Relaxed structures from a DFT study of the reaction O-H* + Ti(OiPr)4 → O-Ti(OiPr)3* + iPrOH (first ligand exchange) on hydroxylated α-Al2O3(0001), with 15.3 bridging OH per nm²

They can include metastable forms and reference structures, such as a clean host or a free molecule. Learned potentials proposed many of the starting structures, and made any amorphous part.

A slab (Al49C9H41O87Ti), relaxed in r2SCAN+rVV10 with the first 35 atoms held:
187
Lattice="12.5758 0 0 -6.2879 10.891 0 0 0 27.5" pbc="T T F"
Al 0.001 0 6
Al 8.085 1.556 6
Al 3.594 3.112 6
Al -0.897 4.668 6
Al 7.187 6.224 6
Al 2.696 7.78 6
Al -1.796 9.335 6
O 11.002 0.59 6.137
O 1.299 1.069 6.137
O 3.871 1.453 6.137
O 6.511 2.146 6.137
O 9.383 2.625 6.137
O -0.621 3.009 6.137
O 2.019 3.702 6.137
O 4.892 4.181 6.137
O 7.464 4.565 6.137
O -2.472 5.258 6.137
O 0.401 5.737 6.137
O 2.972 6.121 6.137
O 5.612 6.814 6.137
O -4.091 7.293 6.137
O -1.519 7.677 6.137
O 1.121 8.369 6.137
O 3.994 8.848 6.137
O 6.565 9.233 6.137
O -3.37 9.925 6.137
O -0.498 10.404 6.137
O 2.074 10.789 6.137
Al 5.391 1.038 7.002
Al 0.899 2.594 7.002
Al 8.984 4.149 7.002
Al 4.492 5.705 7.002
Al 0.001 7.261 7.002
Al -4.491 8.817 7.002
Al 3.594 10.373 7.002
Al 2.695 0.517 7.281
Al 10.779 2.073 7.282
Al 6.291 3.63 7.28
Al 1.797 5.19 7.277
Al -2.695 6.744 7.28
Al 5.391 8.298 7.282
Al 0.9 9.854 7.282
O 4.272 0.069 8.285
O 6.786 0.56 8.28
O 9.598 0.932 8.28
O -0.216 1.62 8.284
O 2.295 2.114 8.279
O 5.105 2.488 8.282
O 7.87 3.174 8.283
O 10.385 3.666 8.282
O 0.612 4.043 8.277
O 3.38 4.731 8.27
O 5.895 5.223 8.276
O 8.703 5.597 8.28
O -1.119 6.291 8.276
O 1.398 6.787 8.274
O 4.213 7.157 8.272
O 6.974 7.843 8.279
O -3.093 8.341 8.278
O -0.287 8.716 8.279
O 2.477 9.401 8.281
O 4.992 9.893 8.278
O -4.777 10.269 8.282
Al 3.594 3.115 9.134
Al -0.901 4.67 9.146
Al 8.087 1.55 9.155
Al 7.195 6.221 9.152
Al 2.701 7.783 9.162
Al -1.8 9.337 9.157
Al 6.286 10.885 9.155
Al 5.384 1.038 9.618
Al 0.896 2.585 9.604
Al 8.983 4.144 9.618
Al 4.507 5.711 9.597
Al -0.008 7.278 9.603
Al -4.494 8.813 9.616
Al 3.588 10.363 9.619
O 2.201 3.613 10.449
O 0.203 5.631 10.437
O 2.976 6.342 10.416
O 8.358 0.122 10.465
O 11.183 0.47 10.472
O 1.104 0.961 10.477
O 3.85 1.68 10.473
O 6.69 2.035 10.475
O 9.204 2.518 10.476
O -0.602 3.222 10.488
O 4.706 4.076 10.462
O 7.467 4.782 10.469
O -2.28 5.132 10.473
O 5.812 6.695 10.455
O 8.311 7.182 10.466
O -1.524 7.907 10.461
O 1.299 8.251 10.471
O 3.798 8.735 10.468
O 6.558 9.443 10.469
O -3.194 9.815 10.475
O -0.689 10.303 10.472
Al 1.798 5.247 11.281
Al 2.679 0.514 11.407
Al 10.787 2.064 11.4
Al 6.295 3.626 11.401
Al -2.678 6.737 11.389
Al 5.374 8.27 11.405
Al 0.903 9.849 11.391
Al 8.064 1.574 11.731
Al 3.583 3.128 11.686
Al -0.89 4.679 11.722
Al 7.178 6.24 11.721
Al -1.821 9.368 11.733
Al 6.244 10.855 11.725
Al 2.646 7.765 11.771
O 4.222 7.309 12.512
O 4.041 0.007 12.627
O 6.937 0.443 12.611
O 9.608 1.105 12.572
O 2.349 2.091 12.572
O 5.091 2.658 12.573
O 7.657 3.096 12.634
O -1.981 3.546 12.635
O 0.702 4.32 12.63
O 3.22 4.676 12.599
O 6.026 5.118 12.593
H 3.993 5.276 12.573
O 8.719 5.76 12.575
O -1.287 6.21 12.594
O 1.605 6.573 12.624
H -0.533 6.824 12.628
O 6.775 7.753 12.629
O -2.936 8.219 12.615
O -0.28 8.879 12.571
O 2.254 9.31 12.63
O 5.119 9.746 12.61
O -4.775 10.45 12.58
H 4.781 0.634 12.676
O -0.442 1.472 12.663
H 0.416 1.911 12.697
H 1.066 3.422 12.697
H 8.396 3.726 12.67
H 7.527 8.367 12.652
H 3.032 9.892 12.665
H 7.321 0.161 13.445
H 5.461 9.424 13.446
H 9.775 1.332 13.487
H 2.526 2.112 13.524
H 5.206 2.91 13.49
H -1.586 3.266 13.464
H 6.334 4.875 13.469
H 8.856 6.034 13.482
H 4.277 7.172 13.467
H -2.549 7.945 13.45
H -0.087 9.116 13.478
H -4.59 10.672 13.493
Ti 1.892 5.445 14.16
O 2.119 3.667 14.848
H -1.909 5.227 14.785
O 3.331 6.34 14.915
H -0.821 7.421 15.031
H 0.656 1.473 15.103
H 3.926 8.963 15.122
O 0.572 5.962 15.257
H 2.223 8.665 15.433
H 2.326 1.131 15.629
C -0.573 6.612 15.737
C -1.74 5.636 15.78
H 5.653 7.211 15.817
C 1.393 1.643 15.894
C 3.224 8.548 15.851
C 1.656 3.136 16.067
H -2.648 6.142 16.121
C 3.524 7.078 16.103
H 0.709 3.628 16.342
H -1.522 4.822 16.476
C 4.951 6.857 16.579
H 5.134 5.794 16.745
H 1.016 1.196 16.817
H 3.3 9.125 16.776
H 3.628 2.937 16.912
H 2.825 6.706 16.868
H 0.549 7.921 17.045
C -0.279 7.213 17.103
C 2.671 3.398 17.172
H 2.831 4.471 17.29
H 5.145 7.397 17.508
H -1.156 7.736 17.49
H -0.008 6.421 17.805
H 2.334 2.988 18.127

A slab (Al49C9H41O87Ti), relaxed in r2SCAN+rVV10 with the first 35 atoms held:
187
Lattice="12.5758 0 0 -6.2879 10.891 0 0 0 27.5" pbc="T T F"
Al 0.001 0 6
Al 8.085 1.556 6
Al 3.594 3.112 6
Al -0.897 4.668 6
Al 7.187 6.224 6
Al 2.696 7.78 6
Al -1.796 9.335 6
O 11.002 0.59 6.137
O 1.299 1.069 6.137
O 3.871 1.453 6.137
O 6.511 2.146 6.137
O 9.383 2.625 6.137
O -0.621 3.009 6.137
O 2.019 3.702 6.137
O 4.892 4.181 6.137
O 7.464 4.565 6.137
O -2.472 5.258 6.137
O 0.401 5.737 6.137
O 2.972 6.121 6.137
O 5.612 6.814 6.137
O -4.091 7.293 6.137
O -1.519 7.677 6.137
O 1.121 8.369 6.137
O 3.994 8.848 6.137
O 6.565 9.233 6.137
O -3.37 9.925 6.137
O -0.498 10.404 6.137
O 2.074 10.789 6.137
Al 5.391 1.038 7.002
Al 0.899 2.594 7.002
Al 8.984 4.149 7.002
Al 4.492 5.705 7.002
Al 0.001 7.261 7.002
Al -4.491 8.817 7.002
Al 3.594 10.373 7.002
Al 2.695 0.517 7.281
Al 10.779 2.074 7.282
Al 6.291 3.63 7.281
Al 1.796 5.19 7.278
Al -2.695 6.744 7.28
Al 5.39 8.298 7.281
Al 0.899 9.855 7.282
O 4.272 0.07 8.284
O 6.787 0.56 8.28
O 9.598 0.933 8.28
O -0.216 1.622 8.285
O 2.295 2.115 8.281
O 5.105 2.488 8.283
O 7.871 3.174 8.283
O 10.386 3.667 8.283
O 0.613 4.044 8.281
O 3.379 4.73 8.272
O 5.894 5.223 8.276
O 8.703 5.597 8.279
O -1.117 6.291 8.278
O 1.397 6.786 8.275
O 4.212 7.156 8.272
O 6.974 7.843 8.279
O -3.093 8.34 8.277
O -0.287 8.716 8.278
O 2.477 9.402 8.279
O 4.992 9.893 8.276
O -4.777 10.268 8.281
Al 3.594 3.115 9.138
Al 8.088 1.551 9.156
Al -0.901 4.67 9.151
Al 7.194 6.22 9.15
Al 2.701 7.783 9.158
Al -1.8 9.336 9.154
Al 6.285 10.886 9.152
Al 5.385 1.039 9.616
Al 0.895 2.587 9.606
Al 8.985 4.144 9.618
Al 4.505 5.71 9.599
Al -0.007 7.277 9.605
Al -4.496 8.812 9.614
Al 3.588 10.364 9.618
O 0.205 5.634 10.448
O 2.974 6.34 10.418
O 8.359 0.122 10.466
O 11.183 0.471 10.469
O 1.106 0.959 10.474
O 3.85 1.68 10.474
O 6.692 2.034 10.473
O 9.205 2.519 10.476
O -0.6 3.226 10.492
O 2.198 3.609 10.462
O 4.703 4.075 10.465
O 7.466 4.782 10.466
O -2.278 5.134 10.471
O 5.81 6.694 10.454
O 8.309 7.181 10.465
O -1.523 7.906 10.461
O 1.3 8.254 10.47
O 3.799 8.735 10.462
O 6.557 9.442 10.465
O -3.192 9.814 10.469
O -0.689 10.304 10.47
Al 1.801 5.246 11.296
Al 2.68 0.51 11.397
Al 10.79 2.066 11.405
Al 6.294 3.625 11.396
Al -2.681 6.737 11.388
Al 5.375 8.27 11.403
Al 0.902 9.851 11.392
Al 8.068 1.574 11.731
Al 3.58 3.126 11.694
Al -0.892 4.684 11.731
Al 7.176 6.238 11.719
Al -1.822 9.366 11.728
Al 6.243 10.852 11.72
Al 2.652 7.773 11.76
O 4.223 7.313 12.507
O 4.039 0.005 12.625
O 6.938 0.445 12.613
O 9.61 1.11 12.579
O -0.431 1.472 12.648
O 2.352 2.081 12.587
O 5.093 2.652 12.572
O 7.657 3.097 12.632
O -1.985 3.547 12.63
O 3.216 4.666 12.615
O 6.025 5.114 12.59
H 3.994 5.259 12.594
O 8.717 5.756 12.567
O -1.3 6.212 12.606
O 1.614 6.591 12.629
H -0.549 6.829 12.64
O 6.774 7.752 12.627
O -2.942 8.223 12.61
H 7.528 8.363 12.647
O -0.282 8.885 12.569
O 2.261 9.315 12.628
O 5.113 9.75 12.601
O -4.773 10.442 12.566
H 4.782 0.63 12.67
H 0.428 1.912 12.67
H 8.396 3.728 12.661
O 0.698 4.346 12.652
H 3.037 9.9 12.659
H 1.049 3.451 12.777
H 7.32 0.158 13.446
H -2.562 7.948 13.448
H 9.769 1.36 13.489
H 2.574 2.011 13.524
H 5.23 2.899 13.487
H -1.618 3.305 13.485
H 6.346 4.869 13.461
H 8.882 6 13.477
H 4.246 7.19 13.465
H -0.11 9.135 13.477
H 5.419 9.437 13.455
H -4.573 10.618 13.485
Ti 1.887 5.506 14.184
H -0.869 7.484 14.818
H -0.279 2.24 14.947
O 3.371 6.356 14.892
H 1.379 8.626 14.89
O 1.969 3.768 14.95
H 5.964 6.757 15.005
O 0.584 6.146 15.259
H -0.661 3.929 15.389
C -0.152 7.281 15.629
H 1.91 1.225 15.736
C -0.197 3.001 15.729
H 5.631 5.146 15.683
C 0.772 8.482 15.789
C 5.55 6.223 15.864
H 0.192 9.388 15.989
C 1.269 3.258 16.064
C 4.087 6.585 16.084
H 4.021 7.663 16.302
C 1.963 1.984 16.525
H -0.736 2.649 16.613
H 1.451 8.323 16.631
H 3.015 2.176 16.742
H 6.145 6.465 16.747
H -1.585 6.119 16.751
H 1.301 3.992 16.884
C -0.931 6.98 16.9
H 3.562 4.74 17.054
C 3.488 5.813 17.247
H -1.54 7.838 17.192
H 1.489 1.574 17.42
H 2.434 6.066 17.372
H -0.241 6.751 17.715
H 4.018 6.042 18.175

A slab (Al49C9H41O87Ti), relaxed in r2SCAN+rVV10 with the first 35 atoms held:
187
Lattice="12.5758 0 0 -6.2879 10.891 0 0 0 27.5" pbc="T T F"
Al 0.001 0 6
Al 8.085 1.556 6
Al 3.594 3.112 6
Al -0.897 4.668 6
Al 7.187 6.224 6
Al 2.696 7.78 6
Al -1.796 9.335 6
O 11.002 0.59 6.137
O 1.299 1.069 6.137
O 3.871 1.453 6.137
O 6.511 2.146 6.137
O 9.383 2.625 6.137
O -0.621 3.009 6.137
O 2.019 3.702 6.137
O 4.892 4.181 6.137
O 7.464 4.565 6.137
O -2.472 5.258 6.137
O 0.401 5.737 6.137
O 2.972 6.121 6.137
O 5.612 6.814 6.137
O -4.091 7.293 6.137
O -1.519 7.677 6.137
O 1.121 8.369 6.137
O 3.994 8.848 6.137
O 6.565 9.233 6.137
O -3.37 9.925 6.137
O -0.498 10.404 6.137
O 2.074 10.789 6.137
Al 5.391 1.038 7.002
Al 0.899 2.594 7.002
Al 8.984 4.149 7.002
Al 4.492 5.705 7.002
Al 0.001 7.261 7.002
Al -4.491 8.817 7.002
Al 3.594 10.373 7.002
Al 2.695 0.517 7.281
Al 10.779 2.073 7.282
Al 6.291 3.63 7.279
Al 1.797 5.19 7.278
Al -2.694 6.744 7.281
Al 5.39 8.298 7.281
Al 0.9 9.854 7.282
O 4.272 0.069 8.284
O 6.787 0.56 8.28
O 9.599 0.933 8.279
O -0.216 1.621 8.285
O 2.295 2.115 8.281
O 5.105 2.488 8.281
O 7.871 3.174 8.283
O 10.387 3.666 8.283
O 0.612 4.043 8.281
O 3.378 4.73 8.271
O 5.894 5.223 8.276
O 8.704 5.597 8.28
O -1.117 6.291 8.279
O 1.397 6.786 8.275
O 4.212 7.156 8.272
O 6.974 7.843 8.279
O -3.093 8.341 8.277
O -0.287 8.716 8.278
O 2.477 9.402 8.279
O 4.992 9.893 8.277
O -4.777 10.269 8.281
Al 3.594 3.115 9.134
Al 8.088 1.551 9.155
Al -0.9 4.671 9.151
Al 7.194 6.22 9.152
Al 2.701 7.784 9.161
Al -1.799 9.336 9.154
Al 6.284 10.885 9.154
Al 5.386 1.039 9.614
Al 0.894 2.586 9.604
Al 8.986 4.145 9.617
Al 4.505 5.712 9.597
Al -0.006 7.275 9.607
Al -4.497 8.811 9.614
Al 3.587 10.363 9.619
O 0.207 5.63 10.449
O 2.975 6.342 10.417
O 8.358 0.124 10.464
O 11.182 0.471 10.471
O 1.103 0.962 10.475
O 3.853 1.682 10.471
O 6.69 2.035 10.473
O 9.204 2.519 10.476
O -0.599 3.223 10.496
O 2.196 3.607 10.463
O 4.705 4.076 10.46
O 7.468 4.782 10.465
O -2.276 5.132 10.471
O 5.811 6.695 10.455
O 8.31 7.181 10.466
O -1.523 7.906 10.461
O 1.3 8.254 10.468
O 3.798 8.735 10.464
O 6.557 9.443 10.468
O -3.193 9.815 10.469
O -0.691 10.305 10.469
Al 1.805 5.25 11.297
Al 2.679 0.511 11.386
Al 10.786 2.063 11.404
Al 6.296 3.628 11.394
Al -2.678 6.736 11.388
Al 5.373 8.268 11.409
Al 0.902 9.852 11.391
Al 8.064 1.575 11.73
Al 3.585 3.133 11.687
Al -0.889 4.679 11.732
Al 7.178 6.241 11.721
Al -1.822 9.369 11.729
Al 6.241 10.852 11.725
Al 2.649 7.772 11.766
O 4.221 7.314 12.512
O 4.038 0.013 12.624
O 6.932 0.448 12.609
O 9.605 1.108 12.576
O 2.357 2.084 12.585
O 5.09 2.658 12.577
O 7.656 3.098 12.631
O -1.987 3.547 12.632
O 3.211 4.673 12.599
O 6.028 5.115 12.589
H 3.982 5.276 12.589
O 8.72 5.756 12.566
O -1.294 6.207 12.602
O 1.603 6.59 12.625
H -0.538 6.82 12.635
O 6.774 7.752 12.628
O -2.939 8.223 12.61
H 7.526 8.366 12.649
O -0.281 8.89 12.564
O 2.258 9.317 12.627
O 5.11 9.749 12.602
O -4.772 10.45 12.567
H 4.79 0.629 12.664
O -0.441 1.469 12.659
H 0.415 1.912 12.686
H 1.08 3.431 12.728
H 8.396 3.727 12.66
O 0.702 4.323 12.666
H 3.035 9.9 12.657
H 7.302 0.164 13.449
H 9.763 1.35 13.488
H 2.65 1.924 13.488
H 5.223 2.929 13.486
H -1.617 3.296 13.482
H 6.352 4.858 13.455
H 8.883 6.004 13.477
H 4.261 7.185 13.471
H -2.564 7.953 13.452
H -0.097 9.12 13.475
H 5.398 9.438 13.463
H -4.581 10.62 13.489
Ti 1.865 5.492 14.181
H -0.839 7.542 14.713
H 0.626 2.342 14.858
O 3.379 6.337 14.863
H 1.418 8.644 14.91
O 2.021 3.836 15.037
O 0.563 6.179 15.239
H 2.89 1.341 15.343
H 5.76 5.234 15.535
C 1.281 2.798 15.622
C -0.172 7.326 15.562
H 5.481 7.701 15.708
C 0.763 8.509 15.775
H 4.384 4.153 15.882
H 0.192 9.427 15.95
C 2.236 1.724 16.134
C 3.961 6.245 16.147
C 4.909 5.054 16.2
H -0.282 4.086 16.368
C 4.681 7.552 16.441
H 3.989 8.394 16.374
H 1.685 0.88 16.556
H -1.705 6.208 16.594
C 0.397 3.322 16.745
H 1.393 8.331 16.65
C -1.034 7.048 16.784
H 2.879 2.142 16.913
H 3.161 6.094 16.888
H -1.635 7.924 17.04
H -0.184 2.512 17.192
H 5.295 4.903 17.211
H 5.126 7.54 17.438
H 1.016 3.778 17.522
H -0.402 6.797 17.638

A slab (Al49C9H41O87Ti), relaxed in r2SCAN+rVV10 with the first 35 atoms held:
187
Lattice="12.5758 0 0 -6.2879 10.891 0 0 0 27.5" pbc="T T F"
Al 0.001 0 6
Al 8.085 1.556 6
Al 3.594 3.112 6
Al -0.897 4.668 6
Al 7.187 6.224 6
Al 2.696 7.78 6
Al -1.796 9.335 6
O 11.002 0.59 6.137
O 1.299 1.069 6.137
O 3.871 1.453 6.137
O 6.511 2.146 6.137
O 9.383 2.625 6.137
O -0.621 3.009 6.137
O 2.019 3.702 6.137
O 4.892 4.181 6.137
O 7.464 4.565 6.137
O -2.472 5.258 6.137
O 0.401 5.737 6.137
O 2.972 6.121 6.137
O 5.612 6.814 6.137
O -4.091 7.293 6.137
O -1.519 7.677 6.137
O 1.121 8.369 6.137
O 3.994 8.848 6.137
O 6.565 9.233 6.137
O -3.37 9.925 6.137
O -0.498 10.404 6.137
O 2.074 10.788 6.137
Al 5.39 1.038 7.002
Al 0.899 2.594 7.002
Al 8.984 4.149 7.002
Al 4.492 5.705 7.002
Al 0.001 7.261 7.002
Al -4.49 8.817 7.002
Al 3.594 10.373 7.002
Al 2.696 0.52 7.28
Al 10.78 2.076 7.283
Al 6.289 3.631 7.28
Al 1.796 5.186 7.281
Al -2.693 6.742 7.282
Al 5.39 8.299 7.281
Al 0.897 9.854 7.281
O 4.275 0.062 8.277
O 6.79 0.556 8.275
O 9.599 0.933 8.28
O -0.218 1.622 8.281
O 2.295 2.116 8.273
O 5.107 2.487 8.272
O 7.868 3.179 8.285
O 10.381 3.671 8.28
O 0.613 4.044 8.277
O 3.377 4.735 8.277
O 5.893 5.231 8.278
O 8.697 5.598 8.283
O -1.117 6.288 8.28
O 1.399 6.781 8.276
O 4.21 7.159 8.282
O 6.966 7.844 8.286
O -3.094 8.337 8.279
O -0.285 8.711 8.276
O 2.484 9.401 8.282
O 4.993 9.894 8.283
O -4.775 10.268 8.278
Al 3.594 3.108 9.145
Al 7.188 6.222 9.148
Al 2.693 7.777 9.146
Al 0.004 0.004 9.15
Al 8.085 1.551 9.151
Al -0.896 4.667 9.156
Al -1.794 9.332 9.151
Al 5.381 1.034 9.607
Al 0.899 2.601 9.615
Al 8.98 4.149 9.616
Al 4.48 5.703 9.612
Al -0.003 7.258 9.614
Al -4.488 8.82 9.609
Al 3.593 10.374 9.615
O 3.858 1.676 10.442
O 4.714 4.075 10.44
O 1.306 8.271 10.449
O 8.364 0.119 10.466
O 11.185 0.477 10.475
O 1.111 0.968 10.467
O 6.701 2.024 10.454
O 9.197 2.52 10.471
O -0.621 3.232 10.47
O 2.207 3.601 10.462
O 7.447 4.788 10.482
O -2.293 5.144 10.473
O 0.212 5.625 10.46
O 2.975 6.356 10.462
O 5.777 6.693 10.495
O 8.295 7.181 10.461
O -1.523 7.901 10.462
O 3.816 8.741 10.488
O 6.567 9.462 10.459
O -3.189 9.814 10.469
O -0.686 10.3 10.463
Al 2.7 0.529 11.393
Al 10.782 2.079 11.393
Al 6.27 3.598 11.364
Al 1.81 5.189 11.41
Al -2.69 6.74 11.389
Al 5.405 8.307 11.363
Al 0.896 9.854 11.387
Al 12.555 0.029 11.723
Al 8.063 1.577 11.725
Al 3.575 3.148 11.711
Al -0.907 4.691 11.731
Al 7.165 6.24 11.718
Al 2.652 7.784 11.71
Al -1.822 9.362 11.723
O 5.123 2.645 12.512
O 6.943 0.445 12.607
H 4.805 0.626 12.648
O 9.604 1.101 12.573
O -0.424 1.543 12.634
O 2.45 2.013 12.601
O 7.663 3.119 12.614
O -2.043 3.56 12.611
H 8.435 3.711 12.615
O 0.63 4.219 12.589
O 3.238 4.694 12.588
O 8.695 5.772 12.577
O -1.323 6.214 12.626
O 1.505 6.674 12.551
H -0.558 6.817 12.642
O 6.769 7.779 12.582
O -2.949 8.225 12.607
H 7.526 8.39 12.603
O -0.282 8.889 12.566
O 2.279 9.313 12.623
O 5.154 9.761 12.626
H 3.014 9.949 12.638
O -4.772 10.44 12.573
O -2.221 10.884 12.623
H 0.327 2.16 12.665
O 6.036 5.121 12.703
O 4.179 7.325 12.697
H 5.154 2.919 13.447
H -1.655 3.284 13.445
H 6.579 4.709 13.391
H -2.557 7.943 13.437
H 4.257 7.93 13.445
H 5.615 9.489 13.425
H 7.312 0.174 13.451
H 9.775 1.348 13.481
H 2.826 1.794 13.458
H 0.824 4.494 13.488
H 8.863 6.034 13.482
H 1.78 6.469 13.467
H -0.131 9.134 13.479
H -4.596 10.717 13.473
Ti 4.214 5.475 13.979
O 4.604 3.834 14.795
H 6.937 7.664 14.831
H 1.46 8.41 14.789
O 2.656 6.038 14.87
O 5.316 6.475 15.095
H 7.675 5.316 15.295
H 5.932 1.62 15.407
H 0.363 7.208 15.504
H 6.974 3.026 15.648
C 6.458 7.079 15.627
C 1.259 7.811 15.679
H 3.513 1.708 16.005
C 2.45 6.908 15.971
C 6.12 2.482 16.054
C 4.881 3.367 16.095
C 7.449 6.02 16.1
H 3.349 7.527 16.09
H 8.384 6.481 16.428
H 5.39 8.793 16.406
H 2.775 3.228 16.545
H 1.07 8.479 16.523
C 3.668 2.606 16.61
H 5.073 4.232 16.748
C 6.07 8.017 16.764
H 7.035 5.449 16.934
H 6.374 2.12 17.053
H 1.388 5.436 17.135
C 2.257 6.091 17.237
H 6.952 8.503 17.187
H 3.137 5.475 17.427
H 3.808 2.298 17.649
H 5.564 7.459 17.557
H 2.1 6.745 18.098

A slab (Al49C9H41O87Ti), relaxed in r2SCAN+rVV10 with the first 35 atoms held:
187
Lattice="12.5758 0 0 -6.2879 10.891 0 0 0 27.5" pbc="T T F"
Al 0.001 0 6
Al 8.085 1.556 6
Al 3.594 3.112 6
Al -0.897 4.668 6
Al 7.187 6.224 6
Al 2.696 7.78 6
Al -1.796 9.335 6
O 11.002 0.59 6.137
O 1.299 1.069 6.137
O 3.871 1.453 6.137
O 6.511 2.146 6.137
O 9.383 2.625 6.137
O -0.621 3.009 6.137
O 2.019 3.702 6.137
O 4.892 4.181 6.137
O 7.464 4.565 6.137
O -2.472 5.258 6.137
O 0.401 5.737 6.137
O 2.972 6.121 6.137
O 5.612 6.814 6.137
O -4.091 7.293 6.137
O -1.519 7.677 6.137
O 1.121 8.369 6.137
O 3.994 8.848 6.137
O 6.565 9.233 6.137
O -3.37 9.925 6.137
O -0.498 10.404 6.137
O 2.074 10.789 6.137
Al 5.391 1.038 7.002
Al 0.899 2.594 7.002
Al 8.984 4.149 7.002
Al 4.492 5.705 7.002
Al 0.001 7.261 7.002
Al -4.491 8.817 7.002
Al 3.594 10.373 7.002
Al 2.696 0.518 7.28
Al 10.779 2.076 7.282
Al 6.29 3.63 7.281
Al 1.796 5.188 7.278
Al -2.694 6.742 7.282
Al 5.391 8.298 7.28
Al 0.899 9.855 7.281
O 4.275 0.063 8.281
O 6.788 0.559 8.278
O 9.598 0.934 8.279
O -0.215 1.62 8.28
O 2.298 2.115 8.276
O 5.106 2.486 8.275
O 7.866 3.179 8.283
O 10.38 3.671 8.277
O 0.615 4.046 8.279
O 3.377 4.736 8.276
O 5.891 5.228 8.279
O 8.698 5.6 8.284
O -1.115 6.288 8.28
O 1.402 6.782 8.277
O 4.207 7.158 8.275
O 6.972 7.845 8.28
O -3.092 8.337 8.279
O -0.284 8.711 8.279
O 2.481 9.401 8.282
O 4.993 9.894 8.28
O -4.773 10.268 8.278
Al 3.596 3.112 9.139
Al 2.699 7.778 9.149
Al -6.284 10.89 9.149
Al 8.085 1.557 9.154
Al -0.903 4.664 9.152
Al 7.188 6.224 9.158
Al -1.797 9.332 9.155
Al 5.39 1.036 9.612
Al 0.896 2.595 9.611
Al 8.974 4.153 9.622
Al 4.498 5.701 9.6
Al -0.007 7.264 9.608
Al -4.489 8.812 9.611
Al 3.591 10.377 9.612
O 8.359 0.125 10.458
O 11.185 0.478 10.472
O 1.115 0.965 10.467
O 3.862 1.662 10.459
O 6.69 2.034 10.47
O 9.196 2.522 10.469
O -0.624 3.232 10.457
O 2.211 3.593 10.459
O 4.699 4.063 10.452
O 7.448 4.788 10.478
O -2.284 5.142 10.474
O 0.217 5.641 10.461
O 2.99 6.349 10.467
O 5.788 6.718 10.454
O 8.297 7.183 10.47
O -1.524 7.896 10.465
O 1.306 8.252 10.46
O 3.812 8.744 10.477
O 6.568 9.46 10.461
O -3.187 9.805 10.473
O -0.687 10.294 10.466
Al 2.695 0.5 11.39
Al 10.779 2.079 11.391
Al 6.283 3.623 11.423
Al 1.793 5.207 11.364
Al -2.692 6.731 11.399
Al 5.401 8.298 11.365
Al 0.895 9.858 11.378
Al 12.554 0.026 11.718
Al 8.06 1.58 11.727
Al 3.563 3.088 11.692
Al -0.896 4.683 11.731
Al 7.161 6.232 11.734
Al 2.652 7.802 11.723
Al -1.811 9.343 11.733
H 4.134 5.124 12.398
O 0.666 4.207 12.523
O 5.993 5.129 12.545
O 6.925 0.444 12.598
O 9.604 1.097 12.571
O -0.418 1.544 12.626
O 2.445 1.998 12.617
H 0.334 2.162 12.635
O 5.093 2.658 12.569
O 7.648 3.086 12.633
O -2.023 3.556 12.62
O 3.272 4.687 12.58
O 8.706 5.762 12.569
O -1.305 6.204 12.632
O 6.755 7.762 12.619
O -2.941 8.215 12.614
H 7.515 8.369 12.643
O -0.26 8.854 12.556
O 2.263 9.341 12.59
O 5.162 9.767 12.625
H 2.997 9.977 12.6
O -4.772 10.434 12.574
O -2.218 10.868 12.629
H 4.826 0.588 12.659
H 8.366 3.737 12.689
O 1.698 6.604 12.693
H -0.563 6.832 12.657
O 4.179 7.36 12.686
H 7.285 0.163 13.442
H 2.852 1.721 13.442
H 0.893 4.399 13.444
H 4.346 7.938 13.436
H 5.637 9.49 13.414
H 9.757 1.366 13.477
H 5.244 2.945 13.471
H -1.635 3.271 13.451
H 5.711 5.214 13.475
H 8.843 5.976 13.491
H -2.571 7.935 13.454
H -0.033 9.023 13.471
H -4.608 10.71 13.477
Ti 2.761 6.087 14.177
H 3.545 10.066 14.654
O 4.496 5.515 14.794
O 1.615 4.934 15.012
H 0.086 2.799 15.06
H -0.404 5.246 15.057
O 2.693 7.584 15.215
H 3.833 3.057 15.405
H 5.623 3.092 15.377
C 0.384 4.844 15.715
C 3.319 9.856 15.698
H 4.577 8.112 15.794
C 4.728 3.403 15.928
H 2.277 10.127 15.888
C 0.103 3.375 15.989
H 6.827 5.203 16
C 3.531 8.382 16.02
C 4.697 4.921 16.06
H 3.959 10.475 16.331
H -0.859 3.254 16.493
H 0.886 2.959 16.629
H 3.859 5.182 16.726
C 5.991 5.449 16.662
H 0.662 6.717 16.736
H 5.953 6.533 16.774
H 4.764 2.92 16.908
C 0.44 5.678 16.98
H -0.514 5.634 17.51
C 3.268 8.101 17.492
H 6.181 5.002 17.641
H 1.225 5.303 17.642
H 3.4 7.043 17.718
H 2.244 8.383 17.748
H 3.951 8.679 18.118
